Relaxed structures from a DFT study of the asymmetric 90.0° tilt grain boundary about [110], (-1 1 0)/(0 0 -1) in CsCl-type RuAl

They can include metastable forms and reference structures, such as a clean host or a free molecule. Learned potentials proposed many of the starting structures, and made any amorphous part.

A form of the boundary (168 Al and 168 Ru atoms), relaxed in r2SCAN:
336
Lattice="4.2186 0 0.0007 0 20.9872 -0.0017 2.0995 5.4008 51.0331" pbc="T T T"
Ru 1.054 3.012 1.044
Ru 1.055 11.979 1.047
Ru 1.055 14.97 1.035
Al 3.164 16.47 1.048
Ru 1.055 17.976 1.045
Ru 1.055 20.991 1.047
Al 3.164 1.508 1.051
Al 3.163 4.517 1.06
Ru 1.054 6.017 1.058
Al 3.164 7.513 1.073
Ru 1.055 9.003 1.062
Al 3.164 10.492 1.067
Al 3.165 13.469 1.05
Al 3.164 19.486 1.054
Al 1.055 1.524 3.137
Al 1.055 4.514 3.145
Al 1.055 13.473 3.141
Ru 3.164 14.964 3.148
Al 1.055 16.459 3.133
Ru 3.164 17.972 3.147
Al 1.055 19.486 3.133
Ru 3.164 3.022 3.153
Ru 3.164 6.012 3.178
Al 1.055 7.509 3.179
Ru 3.164 8.999 3.192
Al 1.055 10.489 3.177
Ru 3.165 11.98 3.175
Ru 3.164 20.999 3.151
Al 3.164 1.554 5.248
Ru 1.054 3.033 5.247
Ru 1.055 14.955 5.244
Al 3.164 16.432 5.246
Ru 1.055 17.962 5.213
Al 3.164 19.486 5.229
Ru 1.055 21.011 5.216
Al 3.164 4.511 5.296
Ru 1.055 5.988 5.266
Al 3.164 7.497 5.325
Ru 1.055 8.996 5.296
Al 3.164 10.496 5.324
Ru 1.055 12.002 5.267
Al 3.164 13.478 5.295
Al 1.055 19.487 7.245
Al 1.055 1.589 7.316
Al 1.054 7.421 7.33
Al 1.055 10.569 7.33
Al 1.055 16.398 7.314
Ru 3.164 17.939 7.292
Ru 3.164 21.035 7.292
Ru 3.164 3.029 7.419
Al 1.055 4.497 7.405
Al 1.055 13.493 7.404
Ru 3.164 14.959 7.418
Ru 3.163 5.975 7.451
Ru 3.163 8.995 7.479
Ru 3.164 12.015 7.451
Ru 1.055 17.933 9.28
Al 3.165 19.488 9.253
Ru 1.055 21.041 9.281
Ru 1.055 8.995 9.379
Al 3.164 1.543 9.513
Al 3.164 7.469 9.531
Al 3.164 10.52 9.532
Al 3.165 16.445 9.513
Ru 1.055 3.034 9.565
Al 3.164 4.504 9.632
Ru 1.055 6.037 9.588
Ru 1.055 11.952 9.588
Al 3.165 13.486 9.632
Ru 1.055 14.954 9.565
Al 1.055 19.487 11.126
Al 1.055 1.317 11.446
Al 1.055 16.671 11.445
Ru 3.164 18.153 11.435
Ru 3.165 20.822 11.436
Ru 1.056 7.806 11.541
Ru 1.056 10.183 11.542
Al 1.055 4.531 11.622
Al 1.056 13.459 11.622
Ru 3.164 6.25 11.777
Ru 3.166 11.74 11.777
Ru 3.164 2.9 11.922
Ru 3.165 15.089 11.922
Al 3.164 8.996 13.106
Ru 1.056 19.486 13.518
Al 1.054 6.596 13.642
Al 1.055 11.393 13.642
Al 3.164 17.29 13.64
Al 3.161 21.688 13.64
Al 1.054 2.694 13.739
Al 3.163 4.688 13.722
Al 3.165 13.302 13.723
Al 1.055 15.295 13.739
Ru 1.054 8.995 14.55
Ru 3.163 6.877 14.925
Ru 3.165 11.114 14.926
Ru 3.164 19.489 15.019
Ru 3.164 2.656 15.113
Ru 3.164 15.334 15.113
Ru 1.055 17.473 15.102
Ru 1.053 21.504 15.101
Ru 1.054 4.728 15.175
Ru 1.055 13.262 15.176
Al 3.163 8.996 16.325
Al 1.054 6.956 16.442
Al 1.055 11.034 16.442
Al 1.054 2.658 16.639
Al 3.163 4.815 16.584
Al 3.164 13.175 16.584
Al 1.054 15.331 16.639
Al 3.164 17.404 16.616
Al 3.163 21.572 16.615
Al 1.055 19.488 16.65
Ru 1.054 8.995 17.922
Ru 3.164 6.939 17.959
Ru 3.163 11.052 17.961
Ru 3.164 2.71 18.09
Ru 1.053 4.824 18.06
Ru 1.055 13.165 18.061
Ru 3.163 15.279 18.091
Ru 1.054 17.392 18.099
Ru 3.164 19.488 18.077
Ru 1.054 21.583 18.099
Al 3.163 4.829 19.526
Al 1.055 6.922 19.485
Al 3.163 8.996 19.473
Al 1.053 11.069 19.487
Al 3.164 13.161 19.527
Al 1.054 2.714 19.563
Al 1.054 15.274 19.563
Al 3.164 17.379 19.576
Al 1.054 19.487 19.589
Al 3.163 21.596 19.576
Ru 1.054 4.821 21.024
Ru 3.164 6.913 20.999
Ru 1.054 8.995 20.981
Ru 3.163 11.078 20.999
Ru 1.054 13.171 21.025
Ru 3.163 2.715 21.051
Ru 3.164 15.273 21.053
Ru 1.054 17.379 21.063
Ru 3.164 19.486 21.061
Ru 1.054 21.594 21.061
Al 1.054 2.71 22.533
Al 3.164 4.815 22.52
Al 1.055 6.91 22.505
Al 3.163 8.997 22.499
Al 1.054 11.083 22.505
Al 3.163 13.176 22.523
Al 1.054 15.278 22.538
Al 3.164 17.382 22.548
Al 1.054 19.485 22.549
Al 3.163 21.589 22.545
Ru 3.163 2.704 24.023
Ru 1.054 4.805 24.011
Ru 3.164 6.904 24.003
Ru 1.054 8.998 23.999
Ru 3.163 11.092 24.006
Ru 1.054 13.185 24.017
Ru 3.163 15.282 24.03
Ru 1.054 17.381 24.041
Ru 3.163 19.485 24.042
Ru 1.054 21.589 24.036
Al 3.164 4.803 25.506
Al 1.054 6.902 25.501
Al 3.163 8.999 25.499
Al 1.054 11.095 25.505
Al 3.163 13.192 25.517
Al 5.264 15.293 25.527
Al 3.155 17.389 25.533
Al 5.264 19.486 25.531
Al 3.154 21.585 25.526
Al 1.054 23.686 25.515
Ru 5.264 4.799 26.996
Ru 3.155 6.904 26.99
Ru 5.264 9.007 26.991
Ru 3.155 11.106 27.002
Ru 5.264 13.203 27.015
Ru 3.155 15.296 27.026
Ru 5.264 17.39 27.033
Ru 3.155 19.484 27.029
Ru 5.264 21.583 27.021
Ru 3.155 23.684 27.009
Al 3.155 4.799 28.487
Al 5.264 6.903 28.483
Al 3.154 9.006 28.484
Al 5.264 11.11 28.494
Al 3.155 13.212 28.509
Al 5.264 15.305 28.527
Al 3.155 17.391 28.533
Al 5.263 19.478 28.527
Al 3.154 21.573 28.512
Al 5.264 23.679 28.499
Ru 5.264 4.794 29.971
Ru 3.155 6.902 29.971
Ru 5.264 9.009 29.969
Ru 3.155 11.115 29.979
Ru 5.264 13.217 30.007
Ru 3.155 15.31 30.033
Ru 3.154 19.475 30.034
Ru 5.264 21.567 30.008
Ru 3.155 23.673 29.981
Ru 5.264 17.393 30.051
Al 5.264 6.901 31.443
Al 3.155 4.792 31.456
Al 3.154 9.009 31.456
Al 5.264 11.114 31.469
Al 3.154 13.227 31.505
Al 5.265 15.319 31.545
Al 5.263 19.466 31.547
Al 3.155 21.559 31.506
Al 5.264 23.674 31.469
Al 3.155 17.392 31.559
Ru 5.264 4.805 32.933
Ru 5.264 8.996 32.933
Ru 3.155 11.109 32.941
Ru 3.154 23.678 32.942
Ru 3.154 6.9 32.955
Ru 5.263 13.223 32.971
Ru 5.265 21.564 32.972
Ru 3.155 15.336 33.071
Ru 5.264 17.393 33.11
Ru 3.154 19.449 33.073
Al 3.155 4.816 34.417
Al 5.263 6.9 34.382
Al 3.154 8.984 34.416
Al 5.264 11.057 34.393
Al 3.154 13.213 34.448
Al 3.155 21.573 34.448
Al 5.264 23.73 34.393
Al 5.263 15.354 34.59
Al 5.264 19.432 34.59
Al 3.155 17.392 34.707
Ru 5.266 4.884 35.931
Ru 5.263 8.915 35.93
Ru 3.155 11.054 35.919
Ru 5.263 13.126 35.856
Ru 5.264 21.66 35.857
Ru 3.154 23.732 35.919
Ru 3.154 6.899 36.013
Ru 3.153 15.274 36.106
Ru 3.155 19.511 36.107
Ru 5.264 17.393 36.482
Al 5.263 11.093 37.293
Al 3.153 13.086 37.309
Al 3.155 21.7 37.31
Al 5.264 23.694 37.293
Al 3.157 4.7 37.392
Al 3.154 9.098 37.392
Al 5.263 14.995 37.39
Al 5.265 19.792 37.39
Ru 5.262 6.902 37.514
Al 3.154 17.392 37.926
Ru 3.153 11.299 39.11
Ru 3.154 23.488 39.11
Ru 3.153 14.648 39.255
Ru 3.154 20.138 39.255
Al 5.262 12.929 39.41
Al 5.264 21.857 39.41
Ru 5.262 16.205 39.49
Ru 5.263 18.582 39.491
Ru 3.153 5.566 39.596
Ru 3.154 8.235 39.597
Al 5.263 9.717 39.587
Al 5.263 25.071 39.586
Al 5.263 6.901 39.906
Al 3.154 12.902 41.4
Ru 5.263 14.436 41.444
Ru 5.263 20.351 41.444
Al 3.154 21.884 41.4
Al 3.153 9.943 41.519
Ru 5.263 11.434 41.467
Al 3.154 15.868 41.5
Al 3.154 18.919 41.501
Ru 5.263 23.354 41.467
Al 3.154 24.845 41.519
Ru 5.263 17.393 41.653
Ru 5.263 5.347 41.751
Al 3.153 6.9 41.78
Ru 5.263 8.455 41.752
Ru 3.154 11.429 43.614
Al 5.263 12.895 43.628
Ru 3.154 14.373 43.581
Ru 3.155 17.393 43.553
Ru 3.155 20.413 43.581
Al 5.263 21.891 43.627
Ru 3.154 23.359 43.614
Ru 3.154 5.353 43.74
Ru 3.154 8.449 43.74
Al 5.263 9.99 43.718
Al 5.263 15.819 43.702
Al 5.264 18.967 43.702
Al 5.263 24.799 43.716
Al 5.263 6.901 43.787
Al 3.154 12.91 45.737
Al 3.154 15.892 45.708
Ru 5.263 17.392 45.736
Al 3.154 18.891 45.707
Al 3.154 21.877 45.736
Ru 5.263 5.377 45.817
Al 3.154 6.902 45.803
Ru 5.263 8.426 45.819
Al 3.154 9.956 45.786
Ru 5.263 11.433 45.788
Ru 5.263 14.386 45.766
Ru 5.263 20.4 45.766
Ru 5.264 23.355 45.785
Al 3.154 24.834 45.784
Ru 3.154 17.389 47.84
Ru 3.154 5.389 47.881
Al 5.263 6.902 47.899
Ru 3.154 8.416 47.885
Al 5.263 9.929 47.899
Ru 3.154 11.424 47.884
Al 5.263 12.915 47.891
Ru 3.154 14.408 47.857
Al 5.263 15.899 47.855
Al 5.263 18.879 47.853
Ru 3.154 20.376 47.855
Al 5.263 21.874 47.888
Ru 3.154 23.366 47.879
Al 5.263 24.864 47.895
Ru 5.263 5.397 49.985
Al 3.154 6.903 49.978
Ru 5.263 8.412 49.988
Al 3.154 9.918 49.984
Ru 5.263 11.418 49.997
Al 3.154 12.919 49.982
Ru 5.263 14.409 49.985
Al 3.154 15.896 49.965
Ru 5.263 17.385 49.97
Al 3.154 18.875 49.959
Ru 5.264 20.371 49.974
Al 3.155 21.871 49.972
Ru 5.264 23.376 49.988
Al 3.154 24.88 49.981
